Relaxed structures from a DFT study of CH3CH2C adsorbed on Ir(211)

They can include metastable forms and reference structures, such as a clean host or a free molecule. Learned potentials proposed many of the starting structures, and made any amorphous part.

A slab (C3H5Ir72), relaxed in rev-vdW-DF2 with the first 36 atoms held:
80
Lattice="10.5678 0 0 -2.1136 10.3543 0 0 0 25" pbc="T T F"
Ir 9.511 0.863 6
Ir 7.397 2.589 6
Ir 5.284 4.314 6
Ir 3.17 6.04 6
Ir 1.057 7.766 6
Ir -1.057 9.492 6
Ir 3.523 0 6.788
Ir 1.409 1.726 6.788
Ir -0.705 3.451 6.788
Ir 7.75 5.177 6.788
Ir 5.636 6.903 6.788
Ir 3.523 8.629 6.788
Ir 5.988 0.863 7.575
Ir 3.875 2.589 7.575
Ir 1.761 4.314 7.575
Ir -0.352 6.04 7.575
Ir 8.102 7.766 7.575
Ir 5.988 9.492 7.575
Ir 0 0 8.363
Ir 8.454 1.726 8.363
Ir 6.341 3.451 8.363
Ir 4.227 5.177 8.363
Ir 2.114 6.903 8.363
Ir 0 8.629 8.363
Ir 2.466 0.863 9.151
Ir 0.352 2.589 9.151
Ir 8.806 4.314 9.151
Ir 6.693 6.04 9.151
Ir 4.579 7.766 9.151
Ir 2.466 9.492 9.151
Ir 7.045 0 9.938
Ir 4.932 1.726 9.938
Ir 2.818 3.451 9.938
Ir 0.705 5.177 9.938
Ir -1.409 6.903 9.938
Ir 7.045 8.629 9.938
Ir 9.501 0.85 10.719
Ir 7.386 2.569 10.719
Ir 5.269 4.294 10.721
Ir 3.157 6.024 10.72
Ir 1.04 7.747 10.722
Ir -1.074 9.477 10.719
Ir 7.728 5.15 11.449
Ir 1.387 10.328 11.448
Ir 1.39 1.703 11.457
Ir 9.845 3.428 11.457
Ir 5.619 6.885 11.466
Ir 3.508 8.608 11.466
Ir 5.993 0.851 12.248
Ir 8.089 7.768 12.247
Ir 6.001 9.507 12.248
Ir 3.88 2.594 12.255
Ir 1.764 4.317 12.256
Ir -0.348 6.046 12.256
Ir 10.56 0.002 13.148
Ir 8.458 1.719 13.148
Ir 6.34 3.441 13.14
Ir -0.01 8.626 13.14
Ir 4.229 5.18 13.159
Ir 2.115 6.905 13.161
Ir 2.46 0.854 13.781
Ir 0.347 2.582 13.784
Ir 8.8 4.306 13.782
Ir 6.703 5.979 13.765
Ir 4.527 7.705 13.839
Ir 2.405 9.488 13.766
Ir 4.885 1.648 14.499
Ir 2.763 3.381 14.499
Ir 0.647 5.109 14.5
Ir 9.092 6.841 14.499
Ir 7.045 8.548 14.558
Ir 4.854 10.336 14.559
C 5.277 8.615 15.523
H 4.412 6.149 16.615
C 4.952 8.239 16.939
H 6.124 6.398 17.032
H 3.916 8.563 17.148
C 5.099 6.741 17.238
H 5.608 8.828 17.605
H 4.87 6.544 18.296

A slab (C3H5Ir72), relaxed in rev-vdW-DF2 with the first 36 atoms held:
80
Lattice="10.5678 0 0 -2.1136 10.3543 0 0 0 25" pbc="T T F"
Ir 9.511 0.863 6
Ir 7.397 2.589 6
Ir 5.284 4.314 6
Ir 3.17 6.04 6
Ir 1.057 7.766 6
Ir -1.057 9.492 6
Ir 3.523 0 6.788
Ir 1.409 1.726 6.788
Ir -0.705 3.451 6.788
Ir 7.75 5.177 6.788
Ir 5.636 6.903 6.788
Ir 3.523 8.629 6.788
Ir 5.988 0.863 7.575
Ir 3.875 2.589 7.575
Ir 1.761 4.314 7.575
Ir -0.352 6.04 7.575
Ir 8.102 7.766 7.575
Ir 5.988 9.492 7.575
Ir 0 0 8.363
Ir 8.454 1.726 8.363
Ir 6.341 3.451 8.363
Ir 4.227 5.177 8.363
Ir 2.114 6.903 8.363
Ir 0 8.629 8.363
Ir 2.466 0.863 9.151
Ir 0.352 2.589 9.151
Ir 8.806 4.314 9.151
Ir 6.693 6.04 9.151
Ir 4.579 7.766 9.151
Ir 2.466 9.492 9.151
Ir 7.045 0 9.938
Ir 4.932 1.726 9.938
Ir 2.818 3.451 9.938
Ir 0.705 5.177 9.938
Ir -1.409 6.903 9.938
Ir 7.045 8.629 9.938
Ir 9.501 0.85 10.719
Ir 7.386 2.569 10.719
Ir 5.269 4.294 10.721
Ir 3.157 6.024 10.72
Ir 1.04 7.747 10.722
Ir -1.074 9.477 10.719
Ir 7.728 5.15 11.448
Ir 1.387 10.328 11.448
Ir 1.39 1.703 11.457
Ir 9.845 3.428 11.457
Ir 5.619 6.885 11.466
Ir 3.508 8.608 11.466
Ir 5.993 0.851 12.248
Ir 8.089 7.768 12.247
Ir 6.001 9.507 12.248
Ir 3.88 2.594 12.255
Ir 1.764 4.317 12.256
Ir -0.348 6.046 12.256
Ir 10.561 0.002 13.148
Ir 8.458 1.719 13.148
Ir 6.34 3.441 13.14
Ir -0.01 8.626 13.14
Ir 4.229 5.18 13.159
Ir 2.116 6.906 13.161
Ir 2.46 0.854 13.781
Ir 0.347 2.582 13.784
Ir 8.8 4.307 13.782
Ir 6.703 5.979 13.764
Ir 4.528 7.705 13.84
Ir 2.405 9.488 13.766
Ir 4.885 1.648 14.499
Ir 2.763 3.381 14.499
Ir 0.647 5.109 14.5
Ir 9.092 6.841 14.499
Ir 7.046 8.548 14.557
Ir 4.854 10.335 14.56
C 5.278 8.615 15.524
H 4.546 6.117 16.633
C 4.955 8.239 16.94
H 6.232 6.472 17.079
H 3.901 8.507 17.131
C 5.185 6.756 17.262
H 5.568 8.872 17.607
H 4.947 6.559 18.317

A slab (C3H5Ir72), relaxed in rev-vdW-DF2 with the first 36 atoms held:
80
Lattice="10.5678 0 0 -2.1136 10.3543 0 0 0 25" pbc="T T F"
Ir 9.511 0.863 6
Ir 7.397 2.589 6
Ir 5.284 4.314 6
Ir 3.17 6.04 6
Ir 1.057 7.766 6
Ir -1.057 9.492 6
Ir 3.523 0 6.788
Ir 1.409 1.726 6.788
Ir -0.705 3.451 6.788
Ir 7.75 5.177 6.788
Ir 5.636 6.903 6.788
Ir 3.523 8.629 6.788
Ir 5.988 0.863 7.575
Ir 3.875 2.589 7.575
Ir 1.761 4.314 7.575
Ir -0.352 6.04 7.575
Ir 8.102 7.766 7.575
Ir 5.988 9.492 7.575
Ir 0 0 8.363
Ir 8.454 1.726 8.363
Ir 6.341 3.451 8.363
Ir 4.227 5.177 8.363
Ir 2.114 6.903 8.363
Ir 0 8.629 8.363
Ir 2.466 0.863 9.151
Ir 0.352 2.589 9.151
Ir 8.806 4.314 9.151
Ir 6.693 6.04 9.151
Ir 4.579 7.766 9.151
Ir 2.466 9.492 9.151
Ir 7.045 0 9.938
Ir 4.932 1.726 9.938
Ir 2.818 3.451 9.938
Ir 0.705 5.177 9.938
Ir -1.409 6.903 9.938
Ir 7.045 8.629 9.938
Ir 9.501 0.85 10.719
Ir 7.387 2.569 10.72
Ir 5.269 4.294 10.722
Ir 3.157 6.024 10.72
Ir 1.04 7.747 10.722
Ir -1.074 9.477 10.719
Ir 7.729 5.15 11.448
Ir 1.387 10.328 11.448
Ir 1.39 1.703 11.457
Ir 9.845 3.428 11.457
Ir 5.619 6.885 11.467
Ir 3.508 8.608 11.467
Ir 5.993 0.851 12.247
Ir 8.089 7.768 12.247
Ir 6.001 9.507 12.247
Ir 3.88 2.594 12.256
Ir 1.764 4.318 12.256
Ir -0.348 6.046 12.256
Ir 10.561 0.003 13.148
Ir 8.458 1.719 13.148
Ir 6.34 3.441 13.14
Ir -0.01 8.626 13.14
Ir 4.23 5.18 13.16
Ir 2.116 6.906 13.16
Ir 2.46 0.855 13.781
Ir 0.347 2.582 13.784
Ir 8.8 4.307 13.781
Ir 6.702 5.98 13.766
Ir 4.528 7.703 13.842
Ir 2.406 9.488 13.766
Ir 4.885 1.648 14.499
Ir 2.763 3.381 14.5
Ir 0.646 5.109 14.5
Ir 9.092 6.842 14.499
Ir 7.046 8.549 14.558
Ir 4.853 10.339 14.558
C 5.276 8.618 15.519
C 4.964 8.234 16.934
H 5.262 7.181 17.082
H 3.869 8.28 17.074
H 6.763 9.085 17.831
H 5.366 10.187 17.822
C 5.671 9.139 17.953
H 5.419 8.829 18.976

A slab (C3H5Ir72), relaxed in rev-vdW-DF2 with the first 36 atoms held:
80
Lattice="10.5678 0 0 -2.1136 10.3543 0 0 0 25" pbc="T T F"
Ir 9.511 0.863 6
Ir 7.397 2.589 6
Ir 5.284 4.314 6
Ir 3.17 6.04 6
Ir 1.057 7.766 6
Ir -1.057 9.492 6
Ir 3.523 0 6.788
Ir 1.409 1.726 6.788
Ir -0.705 3.451 6.788
Ir 7.75 5.177 6.788
Ir 5.636 6.903 6.788
Ir 3.523 8.629 6.788
Ir 5.988 0.863 7.575
Ir 3.875 2.589 7.575
Ir 1.761 4.314 7.575
Ir -0.352 6.04 7.575
Ir 8.102 7.766 7.575
Ir 5.988 9.492 7.575
Ir 0 0 8.363
Ir 8.454 1.726 8.363
Ir 6.341 3.451 8.363
Ir 4.227 5.177 8.363
Ir 2.114 6.903 8.363
Ir 0 8.629 8.363
Ir 2.466 0.863 9.151
Ir 0.352 2.589 9.151
Ir 8.806 4.314 9.151
Ir 6.693 6.04 9.151
Ir 4.579 7.766 9.151
Ir 2.466 9.492 9.151
Ir 7.045 0 9.938
Ir 4.932 1.726 9.938
Ir 2.818 3.451 9.938
Ir 0.705 5.177 9.938
Ir -1.409 6.903 9.938
Ir 7.045 8.629 9.938
Ir 9.495 0.843 10.719
Ir 7.381 2.569 10.72
Ir 5.268 4.295 10.719
Ir 3.158 6.02 10.714
Ir 1.042 7.748 10.714
Ir -1.074 9.476 10.713
Ir 1.385 1.702 11.456
Ir 9.847 3.427 11.457
Ir 7.729 5.156 11.457
Ir 5.618 6.875 11.456
Ir 3.501 8.598 11.463
Ir 1.383 10.327 11.463
Ir 5.993 0.868 12.254
Ir 3.877 2.597 12.26
Ir 1.763 4.326 12.262
Ir -0.349 6.044 12.25
Ir 8.114 7.77 12.263
Ir 5.996 9.495 12.26
Ir 4.218 5.173 13.137
Ir 2.122 6.906 13.115
Ir 0 8.638 13.115
Ir 8.451 10.344 13.136
Ir 8.458 1.729 13.161
Ir 6.343 3.455 13.162
Ir 2.455 0.857 13.784
Ir 0.34 2.56 13.775
Ir 8.78 4.283 13.759
Ir 6.668 6.022 13.775
Ir 4.576 7.754 13.784
Ir 2.462 9.488 13.779
Ir 4.871 1.66 14.501
Ir 2.744 3.384 14.502
Ir 6.995 8.542 14.502
Ir 4.879 10.281 14.501
Ir 0.665 5.14 14.583
Ir 9.131 6.86 14.586
C 0.08 6.558 15.756
H 2.758 6.872 16.596
H 0.689 8.326 16.694
C 0.644 7.247 16.94
C 2.014 6.736 17.395
H 1.973 5.666 17.641
H -0.102 7.163 17.753
H 2.35 7.289 18.284

A slab (C3H5Ir72), relaxed in rev-vdW-DF2 with the first 36 atoms held:
80
Lattice="10.5678 0 0 -2.1136 10.3543 0 0 0 25" pbc="T T F"
Ir 9.511 0.863 6
Ir 7.397 2.589 6
Ir 5.284 4.314 6
Ir 3.17 6.04 6
Ir 1.057 7.766 6
Ir -1.057 9.492 6
Ir 3.523 0 6.788
Ir 1.409 1.726 6.788
Ir -0.705 3.451 6.788
Ir 7.75 5.177 6.788
Ir 5.636 6.903 6.788
Ir 3.523 8.629 6.788
Ir 5.988 0.863 7.575
Ir 3.875 2.589 7.575
Ir 1.761 4.314 7.575
Ir -0.352 6.04 7.575
Ir 8.102 7.766 7.575
Ir 5.988 9.492 7.575
Ir 0 0 8.363
Ir 8.454 1.726 8.363
Ir 6.341 3.451 8.363
Ir 4.227 5.177 8.363
Ir 2.114 6.903 8.363
Ir 0 8.629 8.363
Ir 2.466 0.863 9.151
Ir 0.352 2.589 9.151
Ir 8.806 4.314 9.151
Ir 6.693 6.04 9.151
Ir 4.579 7.766 9.151
Ir 2.466 9.492 9.151
Ir 7.045 0 9.938
Ir 4.932 1.726 9.938
Ir 2.818 3.451 9.938
Ir 0.705 5.177 9.938
Ir -1.409 6.903 9.938
Ir 7.045 8.629 9.938
Ir 9.495 0.843 10.72
Ir 7.381 2.569 10.719
Ir 5.272 4.294 10.713
Ir 3.156 6.022 10.714
Ir 1.04 7.75 10.714
Ir -1.073 9.472 10.719
Ir 1.393 1.701 11.457
Ir 9.843 3.43 11.457
Ir 7.732 5.149 11.456
Ir 5.615 6.872 11.463
Ir 3.497 8.602 11.463
Ir 1.385 10.331 11.455
Ir 1.765 4.318 12.25
Ir 5.991 0.871 12.26
Ir 3.876 2.601 12.264
Ir -0.341 6.044 12.263
Ir 8.11 7.77 12.26
Ir 5.993 9.497 12.254
Ir 6.331 3.446 13.136
Ir 4.236 5.18 13.114
Ir 2.115 6.912 13.114
Ir -0.003 8.618 13.137
Ir 0.003 0.003 13.162
Ir 8.457 1.73 13.161
Ir 2.453 0.834 13.775
Ir 0.328 2.557 13.759
Ir 8.78 4.297 13.774
Ir 6.69 6.028 13.784
Ir 4.577 7.762 13.779
Ir 2.455 9.486 13.783
Ir 4.857 1.659 14.503
Ir 9.108 6.816 14.502
Ir 6.993 8.556 14.501
Ir 4.871 10.288 14.501
Ir 2.783 3.416 14.585
Ir 0.676 5.131 14.582
C 2.195 4.856 15.745
H 1.977 7.555 16.555
H 3.815 5.818 16.652
C 2.77 5.562 16.913
C 2.001 6.808 17.362
H 0.963 6.557 17.623
H 2.846 4.824 17.735
H 2.486 7.257 18.24
